Relaxed structures from a DFT study of these cases:
- interstitial Br in Mo (Im-3m)
- a neutral Mo vacancy in Mo (Im-3m)
- Br trapped at a vacancy in Mo (Im-3m)
- Br migration by the interstitial mechanism in Mo (Im-3m)

They can include metastable forms, forms that only their symmetry keeps from distorting, and reference structures, such as a clean host or a free molecule. Many lattices were held, and may come from another functional. Learned potentials proposed many of the starting structures, and made any amorphous part.

A supercell (1 Br and 108 Mo atoms), relaxed in r2SCAN:
109
Lattice="0 -9.4642 -9.4642 9.4642 -9.4642 0 -9.4642 -9.4642 0" pbc="T T T"
Mo 0 -21.966 -9.461
Mo 0 -12.738 -9.461
Br -0.012 -26.824 -8.661
Mo -1.623 -23.62 -7.868
Mo 1.622 -23.618 -7.869
Mo -4.706 -20.511 -7.88
Mo -1.572 -20.488 -7.883
Mo 1.571 -20.487 -7.883
Mo 4.704 -20.512 -7.88
Mo -4.605 -17.351 -7.887
Mo -1.554 -17.351 -7.877
Mo 1.553 -17.351 -7.877
Mo 4.602 -17.351 -7.888
Mo -4.705 -14.191 -7.88
Mo -1.572 -14.215 -7.883
Mo 1.571 -14.215 -7.883
Mo 4.704 -14.19 -7.88
Mo -1.624 -11.082 -7.868
Mo 1.623 -11.084 -7.869
Mo -7.411 -17.348 -7.693
Mo 7.398 -17.348 -7.68
Mo -0.001 -25.214 -6.318
Mo -3.158 -22.078 -6.312
Mo -0.001 -22.077 -6.319
Mo 3.157 -22.079 -6.312
Mo -3.128 -18.934 -6.297
Mo -0.001 -18.927 -6.304
Mo 3.126 -18.934 -6.297
Mo -3.128 -15.769 -6.297
Mo -0.001 -15.775 -6.304
Mo 3.126 -15.768 -6.297
Mo -3.157 -12.624 -6.312
Mo -0.001 -12.625 -6.319
Mo 3.156 -12.623 -6.312
Mo -0.001 -9.487 -6.319
Mo -6.222 -15.72 -6.248
Mo 6.217 -15.716 -6.244
Mo -3.246 -9.521 -6.245
Mo 3.241 -9.516 -6.249
Mo -1.574 -20.517 -4.734
Mo 1.573 -20.517 -4.735
Mo -4.697 -17.351 -4.706
Mo -1.564 -17.351 -4.714
Mo 1.564 -17.351 -4.714
Mo 4.695 -17.351 -4.705
Mo -7.892 -14.208 -4.74
Mo -4.716 -14.183 -4.712
Mo -1.574 -14.186 -4.733
Mo 1.573 -14.185 -4.734
Mo 4.715 -14.181 -4.711
Mo 7.891 -14.207 -4.739
Mo -4.748 -11.057 -4.712
Mo 4.747 -11.055 -4.713
Mo -1.572 -11.031 -4.739
Mo 1.572 -11.03 -4.741
Mo -1.588 -7.887 -4.717
Mo 1.586 -7.887 -4.719
Mo 0 -18.936 -3.169
Mo 0 -15.768 -3.168
Mo -6.296 -12.636 -3.175
Mo -3.167 -12.604 -3.174
Mo 0 -12.587 -3.173
Mo 3.167 -12.603 -3.174
Mo 6.296 -12.635 -3.174
Mo 3.163 -9.46 -3.151
Mo 0 -9.449 -3.173
Mo 0 -6.325 -3.172
Mo 3.164 -6.314 -3.151
Mo 0 -3.188 -3.174
Mo -3.145 -18.926 -3.148
Mo 3.145 -18.926 -3.148
Mo -3.144 -15.777 -3.147
Mo 3.144 -15.776 -3.147
Mo -3.164 -9.46 -3.15
Mo -3.164 -6.314 -3.149
Mo -1.604 -17.352 -1.568
Mo 1.605 -17.352 -1.569
Mo -4.74 -14.195 -1.574
Mo 4.74 -14.194 -1.574
Mo -1.634 -14.112 -1.634
Mo 1.635 -14.11 -1.636
Mo -7.826 -11.131 -1.639
Mo 7.827 -11.129 -1.637
Mo -4.723 -11.045 -1.574
Mo -1.581 -11.016 -1.591
Mo 1.581 -11.016 -1.591
Mo 4.724 -11.044 -1.574
Mo -4.723 -7.887 -1.573
Mo -1.576 -7.887 -1.583
Mo 1.575 -7.887 -1.584
Mo 4.723 -7.887 -1.572
Mo -1.582 -4.759 -1.591
Mo 1.582 -4.759 -1.591
Mo 0.005 -15.309 -0.199
Mo 0.005 -0.474 -0.209
Mo -3.197 -15.728 -0.014
Mo 3.197 -15.729 -0.015
Mo -3.16 -12.595 -0.005
Mo 3.16 -12.594 -0.006
Mo -6.269 -9.509 -0.015
Mo -3.14 -9.46 -0.005
Mo 3.138 -9.46 -0.006
Mo 6.268 -9.51 -0.015
Mo -0.001 -9.442 -0.009
Mo -3.139 -6.314 -0.005
Mo 0 -6.332 -0.009
Mo 3.138 -6.314 -0.005
Mo -3.161 -3.18 -0.005
Mo 3.161 -3.18 -0.006

A supercell (1 Br and 108 Mo atoms), relaxed in r2SCAN:
109
Lattice="0 -9.4642 -9.4642 9.4642 -9.4642 0 -9.4642 -9.4642 0" pbc="T T T"
Mo 3.15 -22.064 -9.463
Mo -6.17 -18.929 -9.451
Mo -3.137 -18.929 -9.458
Mo 0 -18.929 -9.463
Mo 3.15 -15.794 -9.463
Mo 6.272 -15.742 -9.454
Mo -3.192 -12.651 -9.454
Br 0.959 -9.464 -8.505
Mo -1.575 -23.64 -7.893
Mo 1.576 -23.567 -7.887
Mo -4.71 -20.525 -7.864
Mo -1.575 -20.498 -7.89
Mo 1.582 -20.488 -7.881
Mo 4.729 -20.502 -7.878
Mo -1.575 -17.359 -7.89
Mo 1.582 -17.37 -7.881
Mo 4.729 -17.355 -7.878
Mo -4.71 -17.333 -7.864
Mo 7.878 -17.323 -7.893
Mo 1.576 -14.291 -7.887
Mo -4.723 -14.171 -7.881
Mo -1.575 -14.217 -7.893
Mo 4.742 -14.222 -7.881
Mo -1.586 -11.07 -7.894
Mo -7.754 -16.916 -7.754
Mo 1.709 -11.477 -7.754
Mo -3.139 -22.099 -6.315
Mo 0 -22.063 -6.314
Mo 3.165 -22.058 -6.298
Mo -3.152 -18.929 -6.307
Mo -0.007 -18.929 -6.319
Mo 3.159 -18.929 -6.304
Mo -3.139 -15.758 -6.315
Mo 0 -15.794 -6.314
Mo 3.165 -15.8 -6.298
Mo 6.322 -15.796 -6.315
Mo 9.443 -15.715 -6.269
Mo -0.022 -12.678 -6.269
Mo -3.142 -12.597 -6.315
Mo -3.141 -9.464 -6.322
Mo 3.192 -9.464 -6.272
Mo -6.238 -15.686 -6.237
Mo 3.227 -12.707 -6.237
Mo 0.012 -9.464 -6.17
Mo -1.587 -20.518 -4.755
Mo -1.587 -17.34 -4.755
Mo 1.585 -20.502 -4.735
Mo 1.585 -17.355 -4.735
Mo 4.736 -17.368 -4.727
Mo -4.726 -17.35 -4.725
Mo -7.882 -14.171 -4.722
Mo -4.722 -14.163 -4.721
Mo -1.579 -14.184 -4.736
Mo 1.582 -14.222 -4.722
Mo 4.742 -14.23 -4.721
Mo 7.885 -14.209 -4.737
Mo 1.599 -11.06 -4.709
Mo -4.728 -11.025 -4.727
Mo -1.576 -11.043 -4.721
Mo 4.738 -11.043 -4.725
Mo -1.576 -7.886 -4.721
Mo 1.599 -7.869 -4.709
Mo -0.001 -18.929 -3.241
Mo -3.198 -15.71 -3.197
Mo 0.009 -15.742 -3.191
Mo -9.455 -12.651 -3.191
Mo 6.266 -12.683 -3.197
Mo -3.161 -12.602 -3.16
Mo -3.156 -9.465 -3.155
Mo 3.156 -9.465 -3.151
Mo 6.304 -9.465 -3.159
Mo -3.161 -6.327 -3.16
Mo 0 -6.321 -3.15
Mo 3.148 -15.796 -3.142
Mo -6.316 -12.597 -3.142
Mo -0.001 -12.608 -3.15
Mo 3.148 -12.635 -3.138
Mo -6.322 -9.464 -3.14
Mo 0.005 -9.465 -3.136
Mo 3.148 -6.294 -3.138
Mo -1.714 -17.104 -1.714
Mo 7.75 -11.29 -1.713
Mo 1.57 -17.323 -1.585
Mo -4.737 -14.184 -1.578
Mo 1.571 -14.176 -1.574
Mo 4.727 -14.209 -1.578
Mo -1.585 -14.134 -1.584
Mo -7.894 -11.07 -1.585
Mo 4.708 -11.054 -1.586
Mo -4.722 -11.043 -1.575
Mo -1.579 -11.029 -1.579
Mo 1.573 -11.034 -1.575
Mo -4.722 -7.886 -1.575
Mo -1.579 -7.9 -1.579
Mo 1.573 -7.895 -1.575
Mo 4.708 -7.876 -1.586
Mo -1.585 -4.795 -1.584
Mo 1.571 -4.753 -1.574
Mo 8.835 -9.465 -0.628
Mo -0.043 -15.735 -0.042
Mo 3.195 -15.715 -0.021
Mo -3.151 -12.608 0
Mo -0.003 -12.597 -0.002
Mo 3.144 -9.464 -0.006
Mo 6.223 -9.464 0
Mo -3.151 -6.321 0
Mo -0.002 -6.332 -0.002
Mo -0.043 -3.194 -0.043
Mo 3.195 -3.214 -0.021

A supercell (1 Br and 107 Mo atoms), relaxed in r2SCAN:
108
Lattice="0 -9.4642 -9.4642 9.4642 -9.4642 0 -9.4642 -9.4642 0" pbc="T T T"
Br 0 -9.466 -9.458
Mo -1.582 -23.655 -7.883
Mo 1.581 -23.655 -7.882
Mo -4.724 -20.51 -7.884
Mo -1.578 -20.506 -7.886
Mo 1.578 -20.506 -7.886
Mo 4.724 -20.51 -7.884
Mo -1.578 -17.351 -7.886
Mo 1.578 -17.351 -7.886
Mo -7.874 -17.341 -7.873
Mo -4.724 -17.347 -7.883
Mo 4.724 -17.347 -7.883
Mo 7.873 -17.341 -7.874
Mo -4.732 -14.197 -7.892
Mo -1.582 -14.202 -7.883
Mo 1.581 -14.202 -7.883
Mo 4.732 -14.197 -7.892
Mo -1.59 -11.051 -7.874
Mo 1.59 -11.052 -7.874
Mo 0 -22.084 -6.311
Mo -3.158 -18.929 -6.307
Mo 0 -18.928 -6.311
Mo 3.157 -18.928 -6.307
Mo -6.316 -15.78 -6.316
Mo -3.16 -15.767 -6.304
Mo 0 -15.772 -6.311
Mo 3.16 -15.767 -6.304
Mo 6.316 -15.78 -6.316
Mo -6.304 -12.626 -6.304
Mo -3.148 -12.613 -6.316
Mo 0 -12.619 -6.309
Mo 3.148 -12.613 -6.316
Mo 6.304 -12.626 -6.304
Mo -3.154 -9.464 -6.31
Mo -0.001 -9.464 -6.254
Mo 3.154 -9.464 -6.31
Mo 0 -6.309 -6.309
Mo -1.581 -20.51 -4.74
Mo 1.58 -20.51 -4.74
Mo -4.732 -17.356 -4.732
Mo 4.732 -17.356 -4.732
Mo -1.581 -17.347 -4.74
Mo 1.58 -17.347 -4.74
Mo -7.892 -14.196 -4.732
Mo -4.733 -14.196 -4.732
Mo -1.573 -14.197 -4.732
Mo 1.572 -14.197 -4.732
Mo 4.732 -14.196 -4.732
Mo 7.891 -14.196 -4.732
Mo -4.733 -11.037 -4.732
Mo -1.581 -11.046 -4.724
Mo 1.58 -11.046 -4.724
Mo 4.732 -11.037 -4.732
Mo -1.581 -7.883 -4.724
Mo 1.58 -7.883 -4.724
Mo 0 -18.929 -3.209
Mo -6.304 -15.767 -3.16
Mo 0 -15.774 -3.155
Mo 6.303 -15.767 -3.16
Mo -3.161 -12.626 -3.16
Mo 0 -12.62 -3.153
Mo 3.16 -12.626 -3.16
Mo -6.311 -9.464 -3.154
Mo -3.158 -9.464 -3.158
Mo 0 -9.464 -3.153
Mo 3.157 -9.464 -3.157
Mo 6.31 -9.464 -3.154
Mo 0 -6.308 -3.153
Mo 0 -3.155 -3.155
Mo -3.148 -15.78 -3.148
Mo 3.147 -15.78 -3.148
Mo -6.317 -12.613 -3.148
Mo 6.316 -12.613 -3.148
Mo -1.59 -17.341 -1.59
Mo 1.59 -17.341 -1.59
Mo -4.733 -14.196 -1.573
Mo -1.582 -14.19 -1.582
Mo 1.581 -14.19 -1.582
Mo 4.732 -14.196 -1.573
Mo -7.874 -11.051 -1.59
Mo 7.874 -11.051 -1.59
Mo -4.724 -11.046 -1.58
Mo -1.578 -11.042 -1.578
Mo 1.577 -11.042 -1.578
Mo 4.724 -11.046 -1.581
Mo -4.724 -7.883 -1.581
Mo -1.578 -7.886 -1.578
Mo 1.577 -7.886 -1.578
Mo 4.724 -7.883 -1.581
Mo -1.582 -4.738 -1.582
Mo 1.581 -4.738 -1.582
Mo 0 -15.719 -0.001
Mo -3.154 -12.62 0
Mo 0 -12.615 0
Mo 3.153 -12.62 0
Mo -6.255 -9.464 -0.001
Mo -3.154 -9.464 0
Mo 0 -9.464 0
Mo 3.153 -9.464 0
Mo 6.253 -9.464 -0.001
Mo -6.31 -6.309 0
Mo -3.154 -6.308 0
Mo 0 -6.314 0
Mo 3.153 -6.308 0
Mo 6.309 -6.309 0
Mo -3.155 -3.155 0
Mo 0 -3.21 -0.001
Mo 3.155 -3.155 0
